Relaxed structures from a DFT study of these cases:
- solid Zn(tmeda)ICl; molecular crystal, 4 formula units per primitive cell
- gaseous Zn(tmeda)ICl; 4 formula units per primitive cell

They can include metastable forms, forms that only their symmetry keeps from distorting, and reference structures, such as a clean host or a free molecule. Many lattices were held, and may come from another functional.

The crystal (ZnC6H16N2ICl), relaxed in rev-vdW-DF2 with the lattice free:
{"group": "C2/c", "cell": {"a": 23.017, "b": 7.229, "c": 15.004, "beta": 111.13}, "sites": [["C", "8f", 0.027, 0.1596, 0.4034], ["C", "8f", 0.1076, 0.329, 0.3724], ["C", "8f", 0.1245, 0.0042, 0.4181], ["C", "8f", 0.1294, 0.1325, 0.9977], ["C", "8f", 0.1495, 0.1502, 0.1686], ["C", "8f", 0.2334, 0.0667, 0.1149], ["Cl", "8f", 0.2202, 0.4131, 0.6], ["H", "8f", 0.0057, 0.1213, 0.327], ["H", "8f", 0.0069, 0.2906, 0.4159], ["H", "8f", 0.0162, 0.0496, 0.4455], ["H", "8f", 0.0827, 0.1701, 0.9965], ["H", "8f", 0.0867, 0.4591, 0.3845], ["H", "8f", 0.0869, 0.2946, 0.2956], ["H", "8f", 0.0977, 0.0586, 0.8479], ["H", "8f", 0.1, 0.1284, 0.1564], ["H", "8f", 0.1519, 0.2618, 0.9873], ["H", "8f", 0.1581, 0.3472, 0.3928], ["H", "8f", 0.1589, 0.2998, 0.1672], ["H", "8f", 0.1712, 0.0386, 0.4182], ["H", "8f", 0.1779, 0.0937, 0.2387], ["H", "8f", 0.2416, 0.4994, 0.3161], ["H", "8f", 0.2456, 0.003, 0.5589], ["H", "8f", 0.2472, 0.2138, 0.1191], ["I", "8f", 0.0626, 0.3195, 0.6621], ["N", "8f", 0.095, 0.1807, 0.431], ["N", "8f", 0.1653, 0.0522, 0.0935], ["Zn", "8f", 0.1382, 0.2287, 0.5797]]}

A free molecule (6 C, 1 Cl, 16 H, 1 I, 2 N and 1 Zn atoms), relaxed in rev-vdW-DF2:
27
pbc="F F F"
H 2.859 1.558 0.104
H 1.585 1.399 1.372
H 1.55 2.784 0.279
H 1.015 2.521 -2.037
H 0.529 0.938 -2.684
H 2.259 1.246 -2.265
H -1.178 -1.708 -1.359
H -2.681 -1.651 -0.434
H -1.441 -2.893 -0.028
H -1.241 -0.334 2.625
H -2.718 -0.934 1.835
H -1.445 -2.105 2.316
H 2.263 -0.699 -0.441
H 0.81 -0.951 -1.435
H 0.712 -2.164 0.786
H 0.796 -0.596 1.623
Cl -1.204 2.372 1.792
I -2.619 1.33 -2.111
C 1.789 1.715 0.342
C 1.207 1.441 -1.982
C -1.605 -1.849 -0.359
C -1.634 -1.085 1.929
C 1.177 -0.488 -0.506
C 0.46 -1.089 0.698
N 0.938 0.971 -0.609
N -1.006 -0.904 0.604
Zn -1.176 1.177 -0.055
